Relaxed surfaces of CuAl3Mn8B8 (P2/m)

Miller indices refer to the conventional cell with roughly a = 5.9 Å, b = 5.8 Å, c = 5.7 Å, beta = 105.1°. A slab's termination, or an adsorbate's site, needn't be the most stable one. Unless it was free, the lattice is the bulk crystal's, which may come from another functional.

A (001) slab (6 Al, 16 B, 2 Cu and 16 Mn atoms), relaxed in r2SCAN with the first 12 atoms held:
40
Lattice="5.8828 0 0 0 5.9414 0 0 0 23.7518" pbc="T T F"
Cu 0 0 11.086
Al 2.941 0 11.086
Al 0 2.971 11.086
Al 2.941 2.971 11.086
Mn 1.471 1.486 12.666
Mn 4.411 1.486 12.666
Mn 1.47 4.454 12.671
Mn 4.412 4.454 12.671
B 2.941 0.001 13.385
B 0 2.973 13.387
B 2.941 2.969 13.382
B 0 5.939 13.367
Mn 1.465 0.001 7.135
Mn 4.418 0.001 7.135
Mn 1.472 2.972 7.122
Mn 4.412 2.972 7.122
B 0 1.486 7.831
B 2.942 1.487 7.83
B 0 4.457 7.831
B 2.942 4.457 7.829
B 0 0.001 8.808
B 2.942 0.001 8.786
B 0 2.972 8.786
B 2.942 2.972 8.784
Mn 1.472 1.486 9.486
Mn 4.411 1.486 9.486
Mn 1.472 4.457 9.485
Mn 4.411 4.457 9.485
B 0 1.483 14.301
B 2.941 1.487 14.302
B 0 4.458 14.305
B 2.941 4.454 14.306
Mn 1.477 0.003 15.039
Mn 4.406 0.003 15.039
Mn 1.475 2.968 15.05
Mn 4.407 2.968 15.05
Cu 0 4.469 16.516
Al 0 1.473 16.61
Al 2.941 1.484 16.609
Al 2.941 4.46 16.602

A (110) slab (9 Al, 24 B, 3 Cu and 24 Mn atoms, net moment 0.6 μB), relaxed in r2SCAN with the first 20 atoms held:
60
Lattice="5.7219 0 0 1.5426 8.2175 0 0 0 25.4033" pbc="T T F"
B 3.502 2.523 11.249
B 4.272 6.633 11.247
Mn 3.806 0.337 11.383
Mn 4.582 4.446 11.382
Al 5.722 2.106 11.677
Al 6.493 6.214 11.677
Mn 1.916 3.874 11.97
Mn 2.682 7.983 11.971
B 2.22 1.689 12.104
B 2.993 5.796 12.106
B 2.733 0.517 13.305
B 3.519 4.623 13.308
Mn 3.806 2.443 13.438
Mn 4.582 6.553 13.437
Al 4.951 0.103 13.73
Cu 5.722 4.211 13.73
Mn 1.14 1.87 14.024
Mn 1.916 5.98 14.023
B 2.203 3.8 14.153
B 2.989 7.905 14.156
B 4.334 2.391 7.186
B 5.104 6.477 7.172
Mn 4.581 0.135 7.286
Mn 5.335 4.241 7.275
Al 0.79 1.93 7.427
Al 1.543 6.009 7.466
B 3.015 1.533 7.835
Mn 2.707 3.675 7.844
B 3.771 5.623 7.806
Mn 3.488 7.789 7.844
B 3.502 0.415 9.185
B 4.255 4.512 9.167
Mn 5.332 6.428 9.349
Mn 4.575 2.312 9.359
Al 0.776 4.083 9.604
Cu 1.551 8.203 9.624
Mn 1.925 1.768 9.886
Mn 2.69 5.873 9.881
B 2.99 3.688 10.05
B 3.741 7.803 10.051
B 2.733 2.632 15.353
B 3.508 6.737 15.357
Mn 3.021 0.439 15.515
Mn 3.794 4.549 15.517
Al 4.945 2.222 15.814
Al 5.716 6.327 15.789
Mn 1.153 4.002 16.05
Mn 1.936 8.097 16.052
B 1.461 1.801 16.228
B 2.236 5.902 16.234
B 1.961 0.684 17.563
Mn 3.018 2.635 17.579
B 2.713 4.786 17.574
Mn 3.783 6.756 17.588
Cu 4.227 0.308 17.763
Al 4.954 4.392 17.934
Mn 0.409 2.067 18.167
B 1.397 3.937 18.231
Mn 1.163 6.194 18.161
B 2.161 8.057 18.202

A (011) slab (9 Al, 24 B, 3 Cu and 24 Mn atoms, net moment 1.7 μB), relaxed in r2SCAN with the first 20 atoms held:
60
Lattice="5.9414 0 0 -1.4856 8.071 0 0 0 25.0407" pbc="T T F"
B 0.001 3.718 11.17
B 2.969 3.716 11.168
Mn 0.002 5.914 11.36
Mn 2.97 5.917 11.364
Cu 0 0 11.508
Al 2.971 0 11.508
Mn 1.486 2.154 11.652
Mn 4.454 2.157 11.656
B 1.487 4.355 11.848
B 4.455 4.353 11.846
B -0.002 1.561 13.17
B 2.973 1.575 13.185
Mn 0.002 3.77 13.374
Mn 2.97 3.774 13.377
Al 1.485 5.927 13.522
Al 4.456 5.927 13.522
Mn 1.486 0.009 13.667
Mn 4.454 0.013 13.67
B 1.483 2.208 13.858
B 4.458 2.222 13.873
Mn 1.489 2.171 7.225
Mn 4.455 2.165 7.222
B 0.001 8.007 7.192
B 2.97 8.012 7.2
Al 2.986 4.323 7.381
B 0.002 0.609 7.516
B 2.969 0.606 7.518
Cu -0.015 4.278 7.607
Mn 1.482 6.497 7.584
Mn 4.459 6.509 7.604
B -0.001 5.88 9.135
B 2.973 5.873 9.144
Mn 1.49 0.015 9.366
Mn 4.453 0.004 9.371
Al -0.002 2.16 9.453
Al 2.973 2.156 9.455
Mn 1.502 4.319 9.644
Mn 4.439 4.326 9.656
B 1.483 6.521 9.826
B 4.46 6.536 9.848
B 1.484 7.49 15.198
B 4.456 7.487 15.199
Mn -0.001 1.605 15.382
Mn 2.971 1.615 15.389
Cu 4.463 3.759 15.54
Al 1.48 3.757 15.562
Mn 0 5.924 15.655
Mn 2.97 5.922 15.656
B 1.487 0.065 15.895
B 4.453 0.062 15.895
Mn 1.485 7.481 17.428
Mn 4.455 7.477 17.425
B 1.484 5.303 17.525
Al 1.482 1.632 17.635
Al 4.458 1.637 17.62
B 4.455 5.314 17.56
Mn -0.017 3.766 17.721
Mn 2.985 3.765 17.715
B 0.003 5.97 17.846
B 2.966 5.968 17.847
